Relaxed structures: P6/mmm SrPd5(10-10) on Pnma NiSi(001)

5 cells of SrPd5(10-10) on 7 of NiSi(001), with [1-21-6] along [2-10]; the film is strained by +4.4% and −3.6% in the plane and −0.2% along its normal. The learned potential PET-MAD placed the film on the substrate, for up to three pairs of terminations. DFT then relaxed up to 6 Å on each side of the interface, with the rest of the substrate held and the rest of the film rigid, and the same atoms of each slab alone.

The interface (70 Ni, 75 Pd, 70 Si and 15 Sr atoms), relaxed in r2SCAN+rVV10:
230
Lattice="3.3285 10.218 0 -9.9855 5.109 0 0 0 40.32" pbc="T T F"
Si -0.831 0.936 7.159
Si -7.488 6.045 7.159
Si -4.159 6.045 7.159
Si -0.831 6.045 7.159
Si -7.488 11.154 7.159
Si -4.159 11.154 7.159
Si -0.831 11.154 7.159
Ni -2.497 2.421 7.576
Ni -9.154 7.53 7.576
Ni -5.825 7.53 7.576
Ni -2.497 7.53 7.576
Ni 0.832 7.53 7.576
Ni -5.825 12.639 7.576
Ni -2.497 12.639 7.576
Ni -9.153 5.022 8.238
Ni -5.824 5.022 8.238
Ni -2.496 5.022 8.238
Ni 0.833 5.022 8.238
Ni -5.824 10.131 8.238
Ni -2.496 10.131 8.238
Ni 0.833 10.131 8.238
Si -4.161 3.463 8.714
Si -0.832 3.463 8.714
Si -7.489 8.572 8.714
Si -4.161 8.572 8.714
Si -0.832 8.572 8.714
Si 2.496 8.572 8.714
Si -4.161 13.681 8.714
Si -2.496 1.612 9.731
Si -9.153 6.721 9.731
Si -5.825 6.721 9.731
Si -2.496 6.721 9.731
Si 0.832 6.721 9.731
Si -5.825 11.83 9.731
Si -2.496 11.83 9.731
Ni -7.489 5.133 10.286
Ni -4.161 5.133 10.286
Ni -0.833 5.133 10.286
Ni -7.489 10.242 10.286
Ni -4.161 10.242 10.286
Ni -0.833 10.242 10.286
Ni 2.496 10.242 10.286
Ni -4.161 2.599 10.947
Ni -0.832 2.599 10.947
Ni -7.489 7.708 10.947
Ni -4.161 7.708 10.947
Ni -0.832 7.708 10.947
Ni 2.496 7.708 10.947
Ni -4.161 12.816 10.947
Si -5.824 4.193 11.543
Si -2.496 4.193 11.543
Si 0.833 4.193 11.543
Si -5.824 9.302 11.543
Si -2.496 9.302 11.543
Si 0.833 9.302 11.543
Si -5.824 14.411 11.543
Si -0.832 0.914 12.458
Si -7.489 6.023 12.458
Si -4.161 6.023 12.458
Si -0.832 6.023 12.458
Si -7.489 11.132 12.458
Si -4.161 11.132 12.458
Si -0.832 11.132 12.458
Ni -2.496 2.513 13.046
Ni -9.153 7.622 13.046
Ni -5.825 7.622 13.046
Ni -2.496 7.622 13.046
Ni 0.832 7.622 13.046
Ni -5.825 12.731 13.046
Ni -2.496 12.731 13.046
Ni -9.153 5.068 13.729
Ni -5.825 5.068 13.729
Ni -2.496 5.068 13.729
Ni 0.832 5.068 13.729
Ni -5.825 10.177 13.729
Ni -2.496 10.177 13.729
Ni 0.832 10.177 13.729
Si -4.161 3.469 14.317
Si -0.832 3.469 14.317
Si -7.489 8.578 14.317
Si -4.161 8.578 14.317
Si -0.832 8.578 14.317
Si 2.496 8.578 14.317
Si -4.161 13.687 14.317
Si -2.504 1.642 15.234
Si -2.497 6.747 15.236
Si -2.479 11.852 15.243
Si -9.167 6.742 15.251
Si -5.823 6.737 15.262
Si 0.816 6.719 15.26
Si -5.836 11.857 15.251
Ni -7.51 5.15 15.834
Ni -4.12 5.15 15.831
Ni -0.816 10.24 15.835
Ni -4.16 10.266 15.793
Ni 2.473 10.255 15.817
Ni -0.886 5.132 15.864
Ni -7.484 10.247 15.855
Ni -4.153 2.589 16.503
Ni -0.854 2.639 16.49
Ni -7.504 7.689 16.507
Ni -4.143 7.704 16.501
Ni -0.844 7.662 16.508
Ni 2.472 7.67 16.521
Ni -4.142 12.852 16.468
Si -5.801 4.211 17.085
Si 0.822 4.189 17.115
Si 0.828 9.235 17.113
Si -5.808 9.297 17.113
Si -2.493 9.285 17.087
Si -5.854 14.386 17.112
Si -2.544 4.176 17.251
Si -4.158 11.213 17.939
Si -0.935 1.055 17.994
Si -7.588 5.983 18.093
Si -0.896 5.957 18.115
Si -4.09 6.112 18.084
Si -0.799 11.116 18.07
Si -7.479 11.172 18.137
Ni -2.447 12.697 18.515
Ni -9.124 7.592 18.617
Ni -5.854 7.625 18.593
Ni -5.788 12.743 18.632
Ni -2.638 2.487 18.704
Ni 0.652 7.585 18.662
Ni -2.359 7.7 18.682
Ni -5.817 5.166 19.065
Ni 0.811 4.973 19.209
Ni -9.448 5.087 19.234
Ni 0.991 10.074 19.199
Ni -5.64 10.172 19.233
Ni -2.628 10.178 19.175
Ni -2.565 5.105 19.335
Si -7.357 8.753 19.828
Si 2.444 8.472 19.862
Si -4.13 8.606 19.993
Si -0.804 8.846 19.994
Pd -7.469 3.836 20.255
Pd -1.02 3.397 20.493
Pd -7.499 11.383 20.638
Si -3.02 12.09 20.606
Pd -4.602 3.702 20.698
Pd -4.373 6.47 20.688
Pd -0.778 11.181 20.683
Si 0.533 1.672 20.753
Pd -7.095 6.578 20.987
Pd -0.1 5.887 21.389
Pd -1.542 0.829 21.513
Pd -2.036 7.615 21.483
Pd -5.077 11.856 21.644
Pd 0.812 8.423 21.703
Pd -3.243 9.942 21.697
Pd -6.376 14.168 21.74
Pd -8.572 8.859 21.767
Pd -5.849 9.092 21.761
Si -2.966 2.711 22.001
Pd -2.534 5.043 22.072
Pd -2.268 12.277 22.794
Pd -9.175 6.329 22.96
Pd -4.04 3.836 23.939
Pd -0.88 6.748 23.851
Sr -4.251 7.236 23.927
Pd -7.272 7.882 23.919
Sr -1.117 9.743 23.936
Sr -7.455 11.398 23.877
Pd -2.472 1.61 23.979
Sr -7.379 4.182 23.96
Pd 2.376 9.648 23.973
Pd -4.267 10.754 23.987
Sr -0.499 3.701 24.066
Pd -2.436 12.304 25.504
Pd -2.518 5.31 25.587
Pd -9.143 6.246 25.601
Pd 0.857 8.191 25.601
Pd -5.821 9.325 25.635
Pd -3.311 2.658 26.312
Pd -4.975 4.701 26.312
Pd 0.017 5.723 26.312
Pd -6.64 6.745 26.312
Pd -1.647 7.767 26.312
Pd -8.304 8.788 26.312
Pd -3.311 9.81 26.312
Pd 1.682 10.832 26.312
Pd -4.975 11.854 26.312
Pd -6.64 13.897 26.312
Pd -0.815 3.17 27.091
Pd -7.472 4.192 27.091
Pd -4.143 7.257 27.091
Pd -0.815 10.323 27.091
Pd -7.472 11.344 27.091
Pd -2.478 1.634 28.625
Pd 0.851 4.7 28.625
Sr -2.472 5.22 28.615
Pd -5.806 5.721 28.625
Sr -9.13 6.242 28.615
Sr 0.856 8.285 28.615
Pd -2.478 8.787 28.625
Sr -5.801 9.307 28.615
Sr -2.473 12.373 28.615
Pd -5.806 12.874 28.625
Pd -0.814 3.17 30.135
Pd -7.471 4.192 30.135
Pd -4.143 7.257 30.135
Pd -0.814 10.323 30.135
Pd -7.471 11.344 30.135
Pd -3.308 2.655 30.944
Pd -4.972 4.702 30.942
Pd 0.02 5.72 30.944
Pd -6.637 6.742 30.944
Pd -1.644 7.767 30.942
Pd -8.301 8.789 30.942
Pd -3.308 9.807 30.944
Pd 1.685 10.833 30.942
Pd -4.972 11.855 30.942
Pd -6.637 13.894 30.944
Pd -2.48 5.216 31.714
Pd -9.137 6.238 31.714
Pd 0.849 8.281 31.714
Pd -5.808 9.303 31.714
Pd -2.48 12.368 31.714
Sr -0.813 3.173 33.148
Sr -7.47 4.195 33.148
Sr -4.141 7.26 33.148
Sr -0.813 10.326 33.148
Sr -7.47 11.348 33.148
Pd -4.14 3.681 33.253
Pd -0.811 6.746 33.253
Pd -7.468 7.768 33.253
Pd 2.517 9.812 33.253
Pd -4.14 10.834 33.253

The strained slab of P6/mmm SrPd5(10-10) alone (75 Pd and 15 Sr atoms), relaxed in r2SCAN+rVV10:
90
Lattice="3.3285 10.218 0 -9.9855 5.109 0 0 0 25.6" pbc="T T F"
Pd -0.857 3.169 6.778
Pd -7.514 4.191 6.779
Pd -4.185 7.257 6.779
Pd -0.857 10.321 6.777
Pd -7.514 11.342 6.778
Pd -3.348 2.644 7.314
Pd -5.023 4.716 7.314
Pd -0.018 5.708 7.316
Pd -6.675 6.731 7.315
Pd -1.694 7.781 7.314
Pd -8.351 8.802 7.314
Pd -3.347 9.796 7.315
Pd 1.633 10.847 7.315
Pd -5.024 11.868 7.314
Pd -6.677 13.883 7.313
Pd -2.521 5.212 7.883
Pd -9.178 6.234 7.879
Pd 0.807 8.278 7.891
Pd -5.85 9.3 7.887
Pd -2.522 12.365 7.881
Sr -0.855 3.171 9.635
Pd -4.186 3.68 9.604
Sr -7.515 4.191 9.635
Pd -0.858 6.745 9.605
Sr -4.184 7.256 9.635
Pd -7.514 7.766 9.605
Pd 2.473 9.812 9.604
Sr -0.855 10.328 9.635
Pd -4.185 10.833 9.605
Sr -7.51 11.347 9.636
Pd -2.522 5.212 11.155
Pd -9.179 6.235 11.155
Pd 0.806 8.28 11.151
Pd -5.85 9.3 11.153
Pd -2.523 12.366 11.155
Pd -3.354 2.659 11.921
Pd -5.018 4.702 11.921
Pd -0.026 5.724 11.921
Pd -6.683 6.746 11.921
Pd -1.69 7.767 11.921
Pd -8.347 8.789 11.921
Pd -3.354 9.811 11.921
Pd 1.639 10.833 11.921
Pd -5.018 11.854 11.921
Pd -6.683 13.898 11.921
Pd -0.858 3.171 12.699
Pd -7.515 4.193 12.699
Pd -4.186 7.258 12.699
Pd -0.858 10.323 12.699
Pd -7.515 11.345 12.699
Pd -2.521 1.635 14.233
Pd 0.808 4.7 14.233
Sr -2.515 5.221 14.223
Pd -5.849 5.722 14.233
Sr -9.172 6.243 14.223
Sr 0.813 8.286 14.223
Pd -2.521 8.788 14.233
Sr -5.844 9.308 14.223
Sr -2.515 12.373 14.223
Pd -5.849 12.875 14.233
Pd -0.857 3.171 15.744
Pd -7.514 4.193 15.744
Pd -4.185 7.258 15.744
Pd -0.857 10.323 15.744
Pd -7.514 11.345 15.744
Pd -3.351 2.655 16.552
Pd -5.015 4.703 16.55
Pd -0.023 5.721 16.552
Pd -6.68 6.743 16.552
Pd -1.687 7.768 16.55
Pd -8.344 8.79 16.55
Pd -3.351 9.808 16.552
Pd 1.642 10.834 16.55
Pd -5.015 11.855 16.55
Pd -6.68 13.895 16.552
Pd -2.523 5.217 17.323
Pd -9.18 6.238 17.323
Pd 0.806 8.282 17.323
Pd -5.851 9.304 17.323
Pd -2.523 12.369 17.323
Sr -0.855 3.174 18.756
Sr -7.513 4.196 18.756
Sr -4.184 7.261 18.756
Sr -0.856 10.326 18.756
Sr -7.512 11.348 18.756
Pd -4.183 3.682 18.861
Pd -0.854 6.747 18.861
Pd -7.511 7.769 18.861
Pd 2.474 9.812 18.861
Pd -4.183 10.834 18.861
